Relaxed structures: R-3m Ti8C5(01-12) on Fm-3m PbS(100)

1 cell of Ti8C5(01-12) on 2 of PbS(100), with [2-1-10] along [001]; the film is strained by −2.1% and −2.8% in the plane and +1.8% along its normal. The learned potential PET-MAD placed the film on the substrate, for up to three pairs of terminations. DFT then relaxed up to 6 Å on each side of the interface, with the rest of the substrate held and the rest of the film rigid, and the same atoms of each slab alone.

The interface (15 C, 16 Pb, 16 S and 24 Ti atoms), relaxed in r2SCAN+rVV10:
71
Lattice="4.2033 4.2033 0 -4.2033 4.2033 0 0 0 48" pbc="T T F"
S 0.006 0.008 6.934
Pb -2.097 2.104 6.888
S 0.006 4.211 6.934
Pb -2.097 6.307 6.888
S -2.096 2.099 9.665
Pb -4.201 4.201 9.709
Pb 0.003 4.201 9.709
S -2.096 6.302 9.665
S 0 0 12.818
Pb -2.102 2.102 12.818
Pb 2.102 2.102 12.818
S 0 4.203 12.818
Pb 0 0 15.79
S -2.102 2.102 15.79
S 2.102 2.102 15.79
Pb 0 4.203 15.79
S 0 0 18.762
Pb -2.102 2.102 18.762
Pb 2.102 2.102 18.762
S 0 4.203 18.762
Pb 0 0 21.735
S -2.102 2.102 21.735
S 2.102 2.102 21.735
Pb 0 4.203 21.735
S -4.161 4.207 24.604
S -0.013 4.256 24.598
Pb -2.062 6.239 24.641
Pb 2.035 6.334 24.665
Pb 0.426 3.311 27.424
Pb 3.303 4.654 27.379
S -1.411 4.88 29.18
S 0.699 6.949 29.186
Ti 0.608 0.751 30.093
C 0.677 2.776 30.108
C 2.792 4.872 30.119
Ti 0.746 4.82 30.241
Ti -1.378 2.725 30.279
Ti 2.734 2.824 30.269
Ti 0.672 2.819 32.318
C 2.771 2.787 32.347
C 0.665 4.893 32.35
Ti 2.746 4.884 32.323
C -1.429 2.784 32.355
Ti -1.404 4.888 32.445
Ti 0.674 6.956 32.446
Ti -1.475 2.83 34.543
C -1.444 4.904 34.542
Ti 0.631 4.925 34.456
Ti -1.415 6.974 34.526
C 0.656 7 34.542
Ti -3.522 4.875 34.602
Ti -1.494 4.923 36.643
Ti 0.642 7.046 36.643
C 0.641 0.711 36.717
C -1.461 2.817 36.725
C 2.746 2.812 36.728
Ti 0.639 2.785 36.8
Ti 2.775 4.919 36.799
Ti 0.599 0.754 38.849
Ti -1.455 2.807 38.876
C 0.63 2.822 38.909
Ti 2.714 2.841 38.885
Ti 0.656 4.899 38.928
C 2.732 4.926 38.907
Ti 0.625 2.881 40.979
Ti -1.423 4.929 41.033
Ti 2.672 4.93 40.977
Ti 0.628 6.979 41.033
C 0.62 4.935 41.084
C -1.485 2.837 41.171
C 2.743 2.814 41.162

The strained slab of R-3m Ti8C5(01-12) alone (15 C and 24 Ti atoms), relaxed in r2SCAN+rVV10:
39
Lattice="4.2033 4.2033 0 -4.2033 4.2033 0 0 0 25.6" pbc="T T F"
Ti 0.635 0.731 7.349
C 0.697 2.76 7.262
C 2.809 4.872 7.262
Ti 0.751 4.818 7.422
Ti -1.365 2.731 7.467
Ti 2.766 2.803 7.469
C -1.406 2.772 9.537
Ti 0.694 2.803 9.472
C 0.691 4.878 9.529
Ti 2.766 4.875 9.472
C -1.416 6.985 9.533
Ti -1.372 4.877 9.585
Ti 0.692 6.941 9.585
Ti 0.654 4.915 11.631
Ti -1.456 2.822 11.709
C -1.424 4.894 11.708
Ti -1.391 6.96 11.693
C 0.676 6.993 11.708
Ti -3.505 4.87 11.776
Ti -1.473 4.913 13.815
Ti 0.662 7.036 13.815
C 0.662 0.701 13.889
C -1.44 2.807 13.897
C 2.767 2.802 13.9
Ti 0.659 2.775 13.972
Ti 2.795 4.909 13.971
Ti 0.62 0.743 16.021
Ti -1.434 2.796 16.048
C 0.651 2.812 16.081
Ti 2.735 2.831 16.057
Ti 0.676 4.889 16.1
C 2.753 4.915 16.079
Ti 2.693 4.92 18.148
Ti 0.645 2.871 18.151
Ti -1.402 4.919 18.205
Ti 0.649 6.969 18.205
C -1.464 2.826 18.343
C 2.764 2.804 18.334
C 0.64 4.924 18.256

The interface (15 C, 16 Pb, 16 S and 24 Ti atoms), relaxed in r2SCAN+rVV10:
71
Lattice="4.2033 4.2033 0 -4.2033 4.2033 0 0 0 48" pbc="T T F"
Pb -2.097 2.104 6.82
Pb -2.097 6.307 6.82
S 0.006 0.008 6.866
S 0.006 4.211 6.866
S -2.096 2.099 9.597
Pb -4.201 4.201 9.641
Pb 0.003 4.201 9.641
S -2.096 6.302 9.597
S 0 0 12.75
Pb -2.102 2.102 12.75
Pb 2.102 2.102 12.75
S 0 4.203 12.75
Pb 0 0 15.722
S -2.102 2.102 15.722
S 2.102 2.102 15.722
Pb 0 4.203 15.722
S 0 0 18.694
Pb -2.102 2.102 18.694
Pb 2.102 2.102 18.694
S 0 4.203 18.694
Pb 0 0 21.666
S -2.102 2.102 21.666
S 2.102 2.102 21.666
Pb 0 4.203 21.666
Pb 2.018 2.183 24.525
S -4.185 4.204 24.538
Pb -2.058 2.091 24.646
S 0.055 4.152 24.568
Pb -3.998 4.15 27.49
Pb -0.891 5.243 27.528
S -1.79 1.948 27.607
S 1.421 2.95 28.987
Ti -0.877 3.008 29.803
Ti 1.367 5.251 29.801
C -2.888 3.059 30.189
C -0.695 5.07 30.161
C -0.78 0.95 30.255
Ti -2.883 5.099 30.303
Ti -0.725 7.257 30.302
Ti -2.879 3.05 32.328
Ti -0.754 0.925 32.392
C -2.86 5.145 32.364
Ti -0.772 5.147 32.391
C -0.77 7.235 32.364
Ti 1.349 3.025 32.49
Ti -2.868 5.165 34.476
Ti -0.79 7.243 34.476
C -0.764 0.936 34.575
Ti -0.737 3.042 34.64
C 1.34 3.035 34.583
C -0.768 5.143 34.563
Ti 1.333 5.112 34.641
Ti 1.291 3.085 36.681
Ti -0.803 0.976 36.762
Ti -2.85 3.021 36.838
C -0.779 3.052 36.751
Ti -0.755 5.13 36.752
C 1.323 5.152 36.753
C -0.777 0.948 38.931
Ti -0.818 3.058 38.863
C -0.795 5.169 38.934
Ti 1.315 5.191 38.864
C -2.887 3.058 38.956
Ti -2.889 5.134 38.969
Ti -0.758 7.263 38.968
Ti -0.756 0.928 40.984
Ti -0.824 5.197 40.99
Ti 1.362 3.012 41.114
Ti -2.94 3.11 41.051
C -2.892 5.17 41.21
C -0.798 7.265 41.209

The strained slab of R-3m Ti8C5(01-12) alone (15 C and 24 Ti atoms), relaxed in r2SCAN+rVV10:
39
Lattice="4.2033 4.2033 0 -4.2033 4.2033 0 0 0 25.6" pbc="T T F"
C -0.734 0.918 7.24
C -2.822 3.006 7.278
Ti -0.776 2.999 7.33
C -0.698 5.085 7.264
Ti 1.388 5.163 7.33
Ti -2.822 5.058 7.424
Ti -0.671 7.209 7.424
Ti -0.7 0.884 9.509
Ti -2.848 3.031 9.458
C -2.827 5.113 9.497
Ti -0.747 5.134 9.528
C -0.726 7.214 9.498
Ti 1.407 2.981 9.558
Ti -2.841 5.158 11.604
Ti -0.771 7.228 11.605
C -0.743 0.926 11.692
C 1.359 3.028 11.695
C -0.743 5.13 11.702
Ti -0.713 3.03 11.782
Ti 1.357 5.1 11.783
Ti 1.315 3.072 13.814
Ti -0.779 0.964 13.895
C -0.754 3.039 13.884
Ti -0.731 5.117 13.884
C 1.348 5.139 13.886
Ti -2.826 3.008 13.971
Ti -0.793 3.045 15.995
Ti 1.34 5.178 15.997
C -0.753 0.935 16.063
C -2.863 3.045 16.088
Ti -2.865 5.121 16.102
C -0.771 5.156 16.066
Ti -0.733 7.25 16.1
Ti -0.732 0.915 18.116
Ti -0.799 5.184 18.122
Ti 1.387 2.999 18.246
Ti -2.915 3.097 18.183
C -2.868 5.157 18.343
C -0.774 7.252 18.341
